Relaxed point defects in MgGa2S4 (C2/c)

Each is one defect in a periodic cell, named by the atoms that it adds and removes. Nearby atoms may have rearranged, and its site needn't be the most stable one. Unless it was free, the lattice is the bulk crystal's, which may come from another functional.

One S vacancy (Ga24Mg12S47, charge +2), relaxed in r2SCAN:
83
Lattice="-4.0888 0 12.1518 -12.861 0 -0.017 -6.4305 -11.3149 -0.0085" pbc="T T T"
S -11.061 -10.388 0.033
S -14.508 -4.898 -0.017
S -7.858 -8.31 0.129
S -7.935 -4.476 0.063
S -1.402 -1.01 0.137
Ga -15.85 -10.409 0.651
Ga -9.359 -2.846 0.696
Ga -15.524 -6.762 0.854
Mg -6.953 -10.32 1.487
Mg -6.904 -6.375 1.483
Mg -13.37 -2.948 1.48
Ga -11.253 -6.752 2.102
Ga -10.838 -10.4 2.349
Ga -4.568 -2.851 2.28
S -6.004 -4.458 2.94
S -12.522 -0.966 2.95
S -15.646 -10.4 2.993
S -12.183 -8.648 3.05
S -6.062 -8.359 2.969
S -9.149 -6.331 2.962
S -12.271 -4.891 2.991
S -9.125 -2.656 3.017
S -15.409 -6.866 3.08
S -15.365 -3.116 3.064
S -5.647 -0.907 3.059
S -8.807 -10.308 3.231
Ga -16.83 -8.506 3.657
Ga -10.459 -0.898 3.659
Ga -10.193 -4.506 3.899
Mg -14.574 -1.194 4.35
Mg -8.151 -8.136 4.361
Mg -14.404 -4.993 4.548
Ga -5.806 -4.526 5.153
Ga -11.932 -8.49 5.358
Ga -5.443 -0.907 5.378
S -13.511 -2.993 5.912
S -16.595 -8.572 6.025
S -13.32 -6.833 6
S -6.856 -6.4 6.021
S -10.267 -0.99 6.027
S -13.104 -10.395 6.087
S -16.586 -4.896 6.067
S -10.002 -4.47 6.12
S -6.783 -2.651 6.087
S -9.831 -8.365 6.18
S -3.376 -0.933 6.187
Ga -11.484 -2.922 6.806
Ga -17.218 -10.428 7.037
Ga -17.66 -6.701 6.977
Mg -8.982 -6.352 7.598
Mg -15.411 -2.946 7.581
Mg -9.213 -10.315 7.702
Ga -13.237 -6.79 8.226
Ga -12.972 -10.405 8.42
Ga -6.54 -2.829 8.403
S -8.035 -8.376 8.909
S -14.488 -0.938 8.9
S -7.951 -4.481 9.026
S -14.289 -8.641 9.124
S -11.138 -6.432 9.13
S -14.26 -4.906 9.067
S -11.165 -2.696 9.088
S -7.744 -0.929 9.128
S -17.658 -10.399 9.205
S -17.444 -6.835 9.171
S -17.335 -2.97 9.207
S -10.982 -10.309 9.332
Ga -18.884 -8.425 9.831
Ga -12.502 -0.967 9.821
Ga -12.181 -4.574 10.007
Mg -9.995 -8.345 10.635
Mg -16.418 -4.918 10.618
Mg -16.421 -1 10.624
Ga -7.827 -4.532 11.251
Ga -14.005 -8.468 11.449
Ga -7.516 -0.911 11.46
S -21.97 -10.307 11.998
S -15.468 -6.849 12.041
S -15.502 -2.972 12.013
S -18.597 -8.647 12.12
S -8.844 -6.423 12.106
S -8.877 -2.667 12.126
S -12.274 -0.93 12.128

One S vacancy (Ga24Mg12S47, charge -2), loosely relaxed in r2SCAN:
83
Lattice="-4.0888 0 12.1518 -12.861 0 -0.017 -6.4305 -11.3149 -0.0085" pbc="T T T"
S -14.502 -4.93 -0.015
S -8.197 -0.923 0.011
S -11.097 -10.465 0.056
S -7.866 -8.307 0.139
S -7.975 -4.472 0.055
S -1.425 -1.028 0.085
Ga -15.869 -10.4 0.687
Ga -9.391 -2.839 0.707
Ga -15.565 -6.771 0.854
Mg -7.046 -10.355 1.506
Mg -13.398 -2.936 1.522
Mg -6.893 -6.288 1.558
Ga -11.25 -6.953 2.194
Ga -4.447 -2.437 2.164
Ga -11.01 -11.3 2.795
S -6.056 -8.32 2.902
S -5.879 -4.22 2.861
S -12.475 -0.999 2.913
S -15.651 -10.396 3.016
S -9.122 -6.442 3.048
S -12.248 -4.99 3
S -9.141 -2.688 3.019
S -12.181 -8.833 3.074
S -15.451 -6.847 3.078
S -15.291 -3.027 3.128
S -8.933 -10.427 3.163
Ga -16.86 -8.488 3.731
Ga -10.456 -0.913 3.731
Ga -10.176 -4.589 3.895
Mg -8.052 -8.444 4.505
Mg -14.413 -4.936 4.531
Mg -14.416 -1.002 4.562
Ga -5.766 -4.393 5.078
Ga -5.386 -0.624 5.152
Ga -12.009 -8.484 5.328
S -19.906 -10.294 5.945
S -6.811 -6.322 5.925
S -16.578 -8.6 6.047
S -13.311 -6.746 6.012
S -13.464 -2.991 5.958
S -6.717 -2.529 6.006
S -16.566 -4.861 6.055
S -9.964 -4.433 6.113
S -10.234 -0.901 6.061
S -13.188 -10.296 6.171
S -9.922 -8.315 6.19
S -3.436 -0.98 6.272
Ga -17.887 -10.377 6.77
Ga -11.41 -2.823 6.77
Ga -17.64 -6.705 6.895
Mg -8.969 -6.367 7.524
Mg -8.989 -10.327 7.578
Mg -15.421 -2.909 7.581
Ga -13.249 -6.792 8.239
Ga -6.5 -2.787 8.293
Ga -12.925 -10.367 8.424
S -7.844 -4.528 8.922
S -8.067 -8.316 8.981
S -14.489 -0.989 9.016
S -17.67 -10.387 9.1
S -17.462 -6.831 9.126
S -11.139 -6.402 9.132
S -14.274 -4.9 9.085
S -11.138 -2.675 9.092
S -7.695 -0.914 9.063
S -14.264 -8.632 9.17
S -17.337 -3.008 9.223
S -10.889 -10.3 9.252
Ga -18.869 -8.473 9.79
Ga -12.46 -0.909 9.827
Ga -12.182 -4.543 9.985
Mg -10.023 -8.373 10.649
Mg -16.423 -4.982 10.637
Mg -16.45 -0.999 10.617
Ga -7.786 -4.557 11.153
Ga -7.564 -0.886 11.396
Ga -14.051 -8.592 11.523
S -21.991 -10.324 12.037
S -15.535 -3 12.033
S -8.829 -2.722 11.968
S -18.619 -8.645 12.114
S -15.408 -6.868 12.11
S -8.861 -6.406 12.076

One S vacancy (Ga24Mg12S47, charge +1, atomic moments summing to 0.5 μB), relaxed in r2SCAN:
83
Lattice="-4.0888 0 12.1518 -12.861 0 -0.017 -6.4305 -11.3149 -0.0085" pbc="T T T"
S -11.047 -10.39 0.037
S -14.505 -8.656 -0.02
S -14.501 -4.907 -0.005
S -7.852 -8.313 0.127
S -7.945 -4.475 0.055
S -1.397 -1.007 0.134
Ga -15.848 -10.408 0.688
Ga -9.357 -2.834 0.7
Ga -15.52 -6.78 0.862
Mg -6.93 -10.318 1.496
Mg -6.901 -6.366 1.482
Mg -13.358 -2.948 1.482
Ga -11.232 -6.754 2.111
Ga -4.549 -2.847 2.287
Ga -10.822 -10.399 2.355
S -12.506 -0.975 2.934
S -15.661 -10.396 3.014
S -6.044 -8.341 2.953
S -9.13 -6.34 2.974
S -12.249 -4.894 2.996
S -5.976 -4.46 2.952
S -9.126 -2.653 3.022
S -12.171 -8.65 3.054
S -15.402 -6.862 3.088
S -15.347 -3.105 3.071
S -5.635 -0.907 3.062
S -8.789 -10.312 3.231
Ga -16.827 -8.486 3.734
Ga -10.461 -0.905 3.73
Ga -10.166 -4.508 3.914
Mg -8.098 -8.147 4.381
Mg -14.522 -1.192 4.377
Mg -14.399 -4.997 4.551
Ga -5.78 -4.537 5.171
Ga -11.909 -8.502 5.367
Ga -5.424 -0.896 5.384
S -13.492 -3.007 5.918
S -16.644 -8.665 6.046
S -13.307 -6.849 6.005
S -6.84 -6.402 6.026
S -10.32 -0.909 6.049
S -13.101 -10.394 6.081
S -16.56 -4.914 6.077
S -9.996 -4.474 6.132
S -6.761 -2.649 6.087
S -9.808 -8.369 6.183
S -3.359 -0.936 6.191
Ga -18.07 -10.412 6.747
Ga -11.431 -2.846 6.766
Ga -17.609 -6.774 6.942
Mg -8.959 -6.357 7.603
Mg -15.39 -2.951 7.583
Mg -9.144 -10.316 7.71
Ga -13.224 -6.785 8.232
Ga -12.977 -10.404 8.413
Ga -6.535 -2.824 8.407
S -8.034 -8.366 8.94
S -14.49 -0.957 8.928
S -7.956 -4.467 9.033
S -17.696 -10.396 9.088
S -14.285 -8.634 9.121
S -11.129 -6.419 9.137
S -14.254 -4.905 9.07
S -11.161 -2.669 9.079
S -7.744 -0.929 9.125
S -17.492 -6.812 9.162
S -17.33 -2.972 9.208
S -10.973 -10.308 9.308
Ga -18.847 -8.497 9.821
Ga -12.477 -0.905 9.819
Ga -12.165 -4.536 9.987
Mg -9.989 -8.353 10.633
Mg -16.424 -4.938 10.604
Mg -16.418 -0.998 10.624
Ga -7.815 -4.538 11.256
Ga -13.996 -8.468 11.439
Ga -7.51 -0.915 11.451
S -21.961 -10.31 11.999
S -15.454 -6.851 12.049
S -15.501 -2.984 12.01
S -8.839 -6.421 12.112
S -8.867 -2.671 12.133
S -12.275 -0.922 12.138

One S vacancy (Ga24Mg12S47, charge -1, atomic moments summing to 0.6 μB), loosely relaxed in r2SCAN:
83
Lattice="-4.0888 0 12.1518 -12.861 0 -0.017 -6.4305 -11.3149 -0.0085" pbc="T T T"
S -14.517 -4.905 -0.005
S -7.973 -4.467 0.049
S -8.212 -0.924 -0.008
S -11.092 -10.47 0.071
S -7.861 -8.31 0.133
S -1.413 -1.008 0.091
Ga -15.871 -10.401 0.681
Ga -9.397 -2.839 0.701
Ga -15.565 -6.762 0.854
Mg -6.995 -10.333 1.507
Mg -6.917 -6.296 1.531
Mg -13.398 -2.935 1.505
Ga -11.227 -6.965 2.178
Ga -4.47 -2.453 2.271
Ga -10.944 -11.051 2.554
S -6.037 -8.292 2.906
S -5.9 -4.191 2.901
S -12.465 -1.001 2.896
S -15.655 -10.395 3.011
S -9.12 -6.446 3.042
S -12.257 -5.024 2.995
S -9.148 -2.699 3.014
S -12.166 -8.884 3.068
S -15.411 -6.85 3.076
S -15.301 -2.97 3.139
S -8.88 -10.381 3.163
Ga -16.84 -8.476 3.729
Ga -10.449 -0.915 3.726
Ga -10.184 -4.593 3.892
Mg -8.006 -8.406 4.526
Mg -14.404 -4.942 4.537
Mg -14.374 -0.977 4.554
Ga -5.771 -4.425 5.116
Ga -5.407 -0.758 5.2
Ga -11.985 -8.511 5.344
S -19.901 -10.29 5.945
S -13.464 -2.994 5.943
S -16.569 -8.615 6.045
S -13.341 -6.808 6.003
S -6.812 -6.335 5.961
S -6.758 -2.573 6.036
S -13.164 -10.355 6.122
S -16.559 -4.875 6.055
S -9.978 -4.453 6.112
S -10.237 -0.909 6.055
S -9.911 -8.314 6.187
S -3.43 -0.979 6.222
Ga -17.88 -10.387 6.773
Ga -11.409 -2.832 6.767
Ga -17.622 -6.729 6.903
Mg -8.982 -10.312 7.577
Mg -8.976 -6.359 7.553
Mg -15.417 -2.929 7.569
Ga -13.249 -6.803 8.233
Ga -6.524 -2.802 8.337
Ga -12.921 -10.396 8.409
S -8.07 -8.308 8.983
S -7.918 -4.484 8.987
S -14.507 -0.995 8.989
S -17.681 -10.386 9.103
S -17.464 -6.826 9.133
S -11.148 -6.409 9.128
S -14.281 -4.916 9.075
S -11.154 -2.676 9.088
S -7.717 -0.916 9.082
S -10.89 -10.309 9.234
S -14.26 -8.66 9.162
S -17.344 -3.002 9.21
Ga -18.872 -8.468 9.793
Ga -12.478 -0.909 9.808
Ga -12.192 -4.546 9.978
Mg -10.022 -8.37 10.635
Mg -16.436 -4.971 10.627
Mg -16.445 -0.999 10.61
Ga -7.822 -4.52 11.22
Ga -7.54 -0.9 11.403
Ga -14.033 -8.57 11.511
S -21.988 -10.317 12.018
S -15.54 -3.007 12.022
S -18.629 -8.64 12.113
S -15.429 -6.889 12.1
S -8.873 -6.388 12.099
S -8.854 -2.663 12.074

One S vacancy (Ga24Mg12S47, charge -3, atomic moments summing to 0.6 μB), loosely relaxed in r2SCAN:
83
Lattice="-4.0888 0 12.1518 -12.861 0 -0.017 -6.4305 -11.3149 -0.0085" pbc="T T T"
S -14.493 -4.931 -0.006
S -8.177 -0.906 0.015
S -7.861 -8.3 0.133
S -7.97 -4.468 0.066
S -1.418 -1.027 0.082
Ga -15.866 -10.396 0.695
Ga -9.371 -2.821 0.714
Ga -15.567 -6.761 0.863
Mg -7.095 -10.362 1.525
Mg -13.388 -2.918 1.535
Mg -6.896 -6.313 1.576
Ga -11.254 -6.856 2.197
Ga -4.49 -2.431 2.303
Ga -11.223 -11.243 2.661
S -6.075 -8.351 2.91
S -5.888 -4.334 2.882
S -12.478 -0.982 2.927
S -15.651 -10.387 3.024
S -12.197 -4.874 3.002
S -9.095 -2.66 3.026
S -9.016 -10.474 3.135
S -12.225 -8.671 3.071
S -15.499 -6.815 3.087
S -9.106 -6.43 3.054
S -15.254 -3.081 3.14
Ga -16.874 -8.488 3.726
Ga -10.454 -0.912 3.728
Ga -10.121 -4.561 3.906
Mg -8.111 -8.523 4.462
Mg -14.368 -4.927 4.541
Mg -14.48 -1.026 4.536
Ga -5.377 -0.745 5.042
Ga -5.791 -4.451 5.093
Ga -12.01 -8.481 5.317
S -19.925 -10.32 5.935
S -6.81 -6.381 5.949
S -16.584 -8.619 6.042
S -13.308 -6.735 6.005
S -13.449 -2.981 5.978
S -6.73 -2.601 6.043
S -13.146 -10.325 6.141
S -16.565 -4.88 6.062
S -9.957 -4.438 6.13
S -10.229 -0.897 6.059
S -9.924 -8.317 6.194
S -3.448 -0.998 6.288
Ga -17.907 -10.386 6.759
Ga -11.396 -2.819 6.78
Ga -17.629 -6.722 6.904
Mg -8.946 -6.381 7.528
Mg -9.005 -10.344 7.568
Mg -15.42 -2.907 7.58
Ga -13.228 -6.762 8.222
Ga -6.498 -2.818 8.308
Ga -12.919 -10.368 8.386
S -7.823 -4.565 8.947
S -8.064 -8.336 8.988
S -14.482 -0.987 9.02
S -17.676 -10.38 9.089
S -14.236 -8.601 9.129
S -17.453 -6.833 9.137
S -11.123 -6.386 9.132
S -14.256 -4.879 9.09
S -11.12 -2.666 9.102
S -7.672 -0.927 9.054
S -17.326 -3.015 9.237
S -10.891 -10.293 9.254
Ga -18.865 -8.468 9.799
Ga -12.454 -0.904 9.832
Ga -12.165 -4.531 9.995
Mg -16.448 -0.989 10.616
Mg -10.014 -8.376 10.657
Mg -16.41 -4.971 10.65
Ga -7.792 -4.54 11.177
Ga -7.564 -0.898 11.393
Ga -14.038 -8.566 11.477
S -15.516 -2.975 12.038
S -8.815 -2.726 12.011
S -15.172 -10.428 12.079
S -21.993 -10.324 12.056
S -18.619 -8.639 12.124
S -15.384 -6.829 12.102
S -8.861 -6.409 12.078

One Mg vacancy (Ga24Mg11S48, charge -2), relaxed in r2SCAN:
83
Lattice="-4.0888 0 12.1518 -12.861 0 -0.017 -6.4305 -11.3149 -0.0085" pbc="T T T"
S -11.114 -10.43 -0.001
S -4.742 -6.381 0.013
S -14.477 -4.903 0.021
S -4.744 -2.692 0.012
S -7.901 -8.341 0.137
S -7.998 -4.54 0.089
S -1.397 -0.992 0.125
Ga -15.857 -10.413 0.684
Ga -9.351 -2.885 0.665
Ga -15.561 -6.771 0.88
Mg -6.939 -10.259 1.511
Mg -13.371 -2.943 1.503
Ga -11.18 -6.771 2.128
Ga -10.883 -10.414 2.322
Ga -4.529 -2.885 2.357
S -5.978 -8.34 2.885
S -5.882 -4.541 2.935
S -12.483 -0.993 2.897
S -15.625 -10.43 3.007
S -12.218 -8.656 3.034
S -9.138 -6.38 3.011
S -12.262 -4.9 2.985
S -9.135 -2.692 3.009
S -15.339 -6.916 3.104
S -15.304 -2.978 3.147
S -5.68 -0.927 3.053
S -8.863 -10.322 3.162
Ga -16.85 -8.522 3.72
Ga -10.448 -0.933 3.703
Ga -10.156 -4.583 3.906
Mg -7.924 -8.296 4.442
Mg -14.414 -4.96 4.507
Mg -14.392 -0.981 4.54
Ga -5.758 -4.518 5.122
Ga -11.938 -8.469 5.341
Ga -5.471 -0.909 5.367
S -19.941 -10.278 5.924
S -13.483 -2.992 5.936
S -13.348 -6.827 6.001
S -6.818 -6.381 6.032
S -10.264 -0.919 6.047
S -13.111 -10.385 6.081
S -16.561 -8.646 6.061
S -16.543 -4.905 6.092
S -10.014 -4.469 6.138
S -6.797 -2.663 6.083
S -9.874 -8.307 6.157
S -3.447 -0.99 6.209
Ga -17.916 -10.393 6.744
Ga -11.429 -2.835 6.779
Ga -17.604 -6.77 6.927
Mg -8.984 -10.29 7.587
Mg -8.984 -6.362 7.587
Mg -15.415 -2.95 7.578
Ga -13.225 -6.77 8.23
Ga -12.913 -10.395 8.412
Ga -6.538 -2.836 8.395
S -8.094 -8.307 9.018
S -7.954 -4.47 9.038
S -14.521 -0.99 8.965
S -17.719 -10.385 9.076
S -14.268 -8.648 9.097
S -11.151 -6.381 9.143
S -14.286 -4.903 9.064
S -11.173 -2.662 9.091
S -7.704 -0.921 9.127
S -10.888 -10.279 9.234
S -17.482 -6.827 9.157
S -17.346 -2.992 9.221
Ga -18.892 -8.469 9.816
Ga -12.498 -0.908 9.808
Ga -12.212 -4.518 10.054
Mg -16.437 -0.982 10.618
Mg -10.044 -8.297 10.732
Mg -16.413 -4.96 10.65
Ga -7.811 -4.585 11.269
Ga -13.98 -8.52 11.438
Ga -7.521 -0.933 11.472
S -21.965 -10.323 11.995
S -15.525 -2.979 12.011
S -18.612 -8.655 12.123
S -15.49 -6.914 12.055
S -12.288 -0.926 12.122

One Mg vacancy (Ga24Mg11S48, charge -1, atomic moments summing to 0.7 μB), relaxed in r2SCAN:
83
Lattice="-4.0888 0 12.1518 -12.861 0 -0.017 -6.4305 -11.3149 -0.0085" pbc="T T T"
S -11.114 -10.431 0.01
S -4.738 -6.393 0.011
S -14.473 -4.905 0.011
S -4.759 -2.697 0.021
S -7.861 -8.469 0.084
S -7.984 -4.555 0.087
S -1.404 -1.029 0.122
Ga -15.836 -10.418 0.67
Ga -9.345 -2.897 0.661
Ga -15.539 -6.785 0.844
Mg -6.94 -10.373 1.51
Mg -13.37 -2.976 1.503
Ga -11.2 -6.785 2.161
Ga -10.904 -10.418 2.336
Ga -4.535 -2.898 2.362
S -6.019 -8.471 2.942
S -5.897 -4.555 2.937
S -12.475 -1.029 2.9
S -15.625 -10.43 2.996
S -9.141 -6.393 3.012
S -12.267 -4.905 2.994
S -9.121 -2.697 3.002
S -12.241 -8.663 3.053
S -15.375 -6.882 3.078
S -15.309 -2.973 3.149
S -5.688 -0.935 3.06
S -8.871 -10.289 3.161
Ga -16.811 -8.516 3.708
Ga -10.433 -0.943 3.703
Ga -10.154 -4.577 3.9
Mg -8.017 -8.249 4.484
Mg -14.419 -4.945 4.523
Mg -14.389 -0.985 4.539
Ga -5.769 -4.509 5.125
Ga -11.966 -8.467 5.362
Ga -5.482 -0.905 5.376
S -19.934 -10.268 5.886
S -13.484 -2.976 5.942
S -16.57 -8.633 6.038
S -13.373 -6.822 6.009
S -6.823 -6.379 6.026
S -10.258 -0.913 6.042
S -13.127 -10.385 6.097
S -16.55 -4.887 6.087
S -10.014 -4.464 6.13
S -6.806 -2.658 6.089
S -9.906 -8.298 6.192
S -3.45 -0.96 6.211
Ga -17.91 -10.389 6.733
Ga -11.427 -2.828 6.776
Ga -17.603 -6.753 6.922
Mg -8.984 -10.274 7.587
Mg -8.984 -6.334 7.588
Mg -15.415 -2.936 7.578
Ga -13.226 -6.753 8.236
Ga -12.919 -10.39 8.425
Ga -6.542 -2.829 8.399
S -8.063 -8.298 8.983
S -7.955 -4.465 9.045
S -14.518 -0.96 8.962
S -17.701 -10.383 9.06
S -14.259 -8.634 9.12
S -17.457 -6.822 9.149
S -11.146 -6.38 9.148
S -14.279 -4.886 9.07
S -11.164 -2.658 9.086
S -7.711 -0.914 9.131
S -17.344 -2.977 9.215
S -10.895 -10.267 9.27
Ga -18.863 -8.468 9.796
Ga -12.486 -0.903 9.798
Ga -12.2 -4.51 10.05
Mg -16.409 -4.945 10.634
Mg -16.44 -0.984 10.618
Mg -9.953 -8.249 10.692
Ga -7.813 -4.576 11.276
Ga -14.016 -8.517 11.451
Ga -7.534 -0.944 11.47
S -21.958 -10.289 11.996
S -15.52 -2.972 12.008
S -18.586 -8.663 12.105
S -15.454 -6.883 12.079
S -12.281 -0.935 12.113

One Ga vacancy (Ga23Mg12S48, charge -3), relaxed in r2SCAN:
83
Lattice="-4.0888 0 12.1518 -12.861 0 -0.017 -6.4305 -11.3149 -0.0085" pbc="T T T"
S -11.049 -10.397 0.039
S -14.502 -4.905 -0.014
S -4.737 -2.677 0.018
S -7.843 -8.271 0.145
S -7.928 -4.451 0.052
S -1.385 -0.987 0.133
Ga -15.859 -10.388 0.665
Ga -9.372 -2.845 0.696
Ga -15.54 -6.764 0.853
Mg -6.94 -10.317 1.521
Mg -13.37 -2.957 1.51
Mg -6.808 -6.235 1.618
Ga -11.191 -6.781 2.158
Ga -10.873 -10.463 2.384
Ga -4.592 -3.026 2.4
S -6.007 -8.358 2.882
S -12.459 -1.008 2.899
S -15.645 -10.387 2.987
S -12.221 -4.912 3.018
S -9.103 -2.674 3.012
S -12.201 -8.672 3.052
S -15.351 -6.877 3.063
S -9.114 -6.416 3.051
S -5.891 -4.584 3.106
S -15.296 -2.995 3.095
S -5.663 -0.961 3.068
S -8.833 -10.298 3.173
Ga -16.828 -8.459 3.731
Ga -10.429 -0.909 3.72
Ga -10.111 -4.559 3.936
Mg -14.429 -1.027 4.524
Mg -7.878 -8.351 4.646
Mg -14.503 -4.925 4.595
Ga -11.968 -8.53 5.386
Ga -5.545 -1.061 5.424
S -19.936 -10.382 5.938
S -13.464 -2.959 5.938
S -16.634 -8.544 6.026
S -13.358 -6.856 5.975
S -6.966 -6.472 5.982
S -10.223 -0.875 6.044
S -13.143 -10.417 6.093
S -16.404 -4.866 6.138
S -6.849 -2.712 6.089
S -9.918 -8.356 6.201
S -10.045 -4.481 6.156
S -3.471 -0.978 6.194
Ga -17.893 -10.337 6.716
Ga -11.412 -2.798 6.747
Ga -17.755 -6.512 6.757
Mg -15.508 -3.006 7.512
Mg -9.014 -10.344 7.576
Mg -8.847 -6.418 7.552
Ga -13.241 -6.756 8.191
Ga -6.561 -2.829 8.278
Ga -12.954 -10.412 8.402
S -8.1 -8.378 9.025
S -17.511 -6.783 9.049
S -7.974 -4.47 9.025
S -14.543 -1.033 8.966
S -17.712 -10.373 9.061
S -14.252 -8.621 9.138
S -11.144 -6.4 9.116
S -14.253 -4.898 9.083
S -11.165 -2.646 9.077
S -10.924 -10.307 9.244
S -17.39 -2.973 9.239
S -7.73 -0.909 9.157
Ga -18.865 -8.424 9.748
Ga -12.513 -0.895 9.772
Ga -12.179 -4.535 9.986
Mg -16.475 -4.973 10.546
Mg -10.031 -8.362 10.639
Mg -16.452 -1.011 10.602
Ga -7.827 -4.515 11.233
Ga -13.983 -8.472 11.459
Ga -7.509 -0.929 11.46
S -21.98 -10.329 12.002
S -15.519 -3.017 12.011
S -18.615 -8.634 12.083
S -15.431 -6.842 12.072
S -8.841 -6.411 12.089
S -12.306 -0.91 12.108

One Ga vacancy (Ga23Mg12S48, charge -2, atomic moments summing to 0.6 μB), relaxed in r2SCAN:
83
Lattice="-4.0888 0 12.1518 -12.861 0 -0.017 -6.4305 -11.3149 -0.0085" pbc="T T T"
S -11.066 -10.406 0.027
S -14.5 -4.906 -0.015
S -4.744 -2.688 0.039
S -7.851 -8.28 0.142
S -7.948 -4.467 0.06
S -1.386 -0.995 0.134
Ga -15.857 -10.385 0.663
Ga -9.374 -2.835 0.692
Ga -15.53 -6.772 0.844
Mg -6.942 -10.313 1.514
Mg -13.348 -2.957 1.502
Mg -6.833 -6.249 1.614
Ga -11.189 -6.788 2.148
Ga -10.87 -10.462 2.363
Ga -4.524 -2.949 2.398
S -6.013 -8.335 2.89
S -12.447 -1.005 2.899
S -15.64 -10.385 2.991
S -12.203 -8.679 3.046
S -12.219 -4.918 3.012
S -9.097 -2.685 3.011
S -15.396 -6.845 3.064
S -9.109 -6.412 3.055
S -15.267 -3.002 3.114
S -5.668 -0.968 3.073
S -8.836 -10.309 3.17
S -5.866 -4.527 3.186
Ga -16.829 -8.468 3.731
Ga -10.42 -0.907 3.729
Ga -10.123 -4.56 3.943
Mg -14.404 -1.015 4.536
Mg -7.906 -8.358 4.633
Mg -14.451 -4.941 4.588
Ga -11.982 -8.536 5.38
Ga -5.536 -1.045 5.434
S -19.932 -10.365 5.939
S -13.463 -2.968 5.941
S -16.626 -8.538 6.029
S -13.384 -6.87 5.989
S -6.981 -6.455 5.964
S -16.481 -4.851 6.037
S -13.159 -10.429 6.089
S -6.828 -2.729 6.09
S -10.22 -0.872 6.052
S -9.934 -8.356 6.198
S -10.04 -4.476 6.16
S -3.462 -0.978 6.189
Ga -17.891 -10.334 6.725
Ga -17.778 -6.548 6.754
Ga -11.409 -2.795 6.756
Mg -15.501 -2.998 7.504
Mg -9.012 -10.338 7.58
Mg -8.871 -6.412 7.553
Ga -13.237 -6.777 8.207
Ga -6.558 -2.841 8.303
Ga -12.953 -10.428 8.404
S -8.098 -8.364 9.02
S -17.51 -6.768 9.034
S -7.984 -4.469 9.033
S -14.538 -1.03 8.961
S -17.703 -10.369 9.064
S -14.258 -8.643 9.133
S -11.142 -6.403 9.12
S -14.253 -4.905 9.072
S -11.162 -2.644 9.085
S -10.923 -10.31 9.242
S -17.377 -2.983 9.227
S -7.734 -0.929 9.157
Ga -18.861 -8.423 9.737
Ga -12.512 -0.889 9.774
Ga -12.171 -4.535 9.981
Mg -10.033 -8.363 10.641
Mg -16.464 -4.971 10.553
Mg -16.449 -1.007 10.599
Ga -7.825 -4.526 11.24
Ga -13.989 -8.483 11.453
Ga -7.511 -0.931 11.466
S -21.979 -10.326 12.002
S -15.515 -3.012 12.003
S -18.608 -8.634 12.074
S -15.437 -6.85 12.067
S -8.85 -6.403 12.118
S -12.302 -0.908 12.112

One interstitial S atom (Ga24Mg12S49, charge -2), relaxed in r2SCAN:
85
Lattice="-4.0888 0 12.1518 -12.861 0 -0.017 -6.4305 -11.3149 -0.0085" pbc="T T T"
S -14.533 -4.869 0.027
S -8.242 -0.86 0.007
S -7.934 -8.245 0.069
S -7.738 -4.28 0.12
S -1.384 -1.015 0.064
S -11.847 -7.126 0.178
Ga -15.958 -10.392 0.683
Ga -9.341 -2.81 0.726
Ga -15.569 -6.752 0.858
Mg -7.011 -10.254 1.404
Mg -7 -6.334 1.452
Mg -13.37 -2.903 1.514
Ga -10.945 -10.381 2.233
Ga -11.308 -6.804 2.27
Ga -4.547 -2.821 2.272
S -12.466 -0.883 2.76
S -6.056 -8.273 2.864
S -15.709 -10.362 3.001
S -9.173 -6.365 3.041
S -12.265 -4.87 3.046
S -5.932 -4.475 2.956
S -5.711 -0.914 3.008
S -8.903 -10.216 3.057
S -12.281 -8.701 3.141
S -15.439 -6.798 3.083
S -15.362 -2.949 3.09
S -9.164 -2.63 3.052
Ga -16.865 -8.444 3.708
Ga -10.519 -0.869 3.782
Ga -10.183 -4.498 3.964
Mg -14.422 -0.831 4.365
Mg -7.986 -8.32 4.512
Mg -14.381 -4.898 4.556
Ga -5.742 -4.538 5.168
Ga -5.47 -0.905 5.327
Ga -11.996 -8.525 5.42
S -13.437 -2.75 5.526
S -19.922 -10.237 5.881
S -16.578 -8.616 6.017
S -13.385 -6.859 6.015
S -6.799 -6.392 6.032
S -13.149 -10.452 6.079
S -16.525 -4.898 6.077
S -6.737 -2.684 6.105
S -10.314 -0.935 6.066
S -3.425 -0.903 6.11
S -9.906 -8.306 6.169
S -10.022 -4.417 6.176
Ga -17.896 -10.404 6.73
Ga -11.66 -2.99 6.949
Ga -17.572 -6.761 6.955
Mg -15.283 -2.774 7.417
Mg -8.943 -10.273 7.566
Mg -9.002 -6.337 7.558
S -13.326 -4.2 8.125
Ga -13.186 -6.69 8.276
Ga -12.903 -10.477 8.403
Ga -6.397 -2.877 8.428
S -14.224 -8.773 8.999
S -8.071 -8.295 8.96
S -7.82 -4.53 9.022
S -14.421 -0.912 8.957
S -17.673 -10.332 9.06
S -11 -6.409 9.133
S -7.631 -1.015 9.11
S -10.858 -10.364 9.189
S -17.468 -6.829 9.178
S -17.165 -3.066 9.168
S -10.867 -2.491 9.194
Ga -18.892 -8.48 9.777
Ga -12.376 -0.908 9.802
Ga -12.065 -4.502 10.015
S -14.103 -5.954 10.262
Mg -10.065 -8.338 10.568
Mg -16.378 -1.026 10.572
Mg -16.411 -5.052 10.761
Ga -7.835 -4.511 11.245
Ga -14.079 -8.074 11.268
Ga -7.522 -0.86 11.441
S -22.036 -10.283 11.938
S -15.484 -3.016 12.037
S -15.161 -10.362 12.096
S -18.721 -8.656 12.107
S -8.871 -6.375 12.102
S -8.854 -2.642 12.117
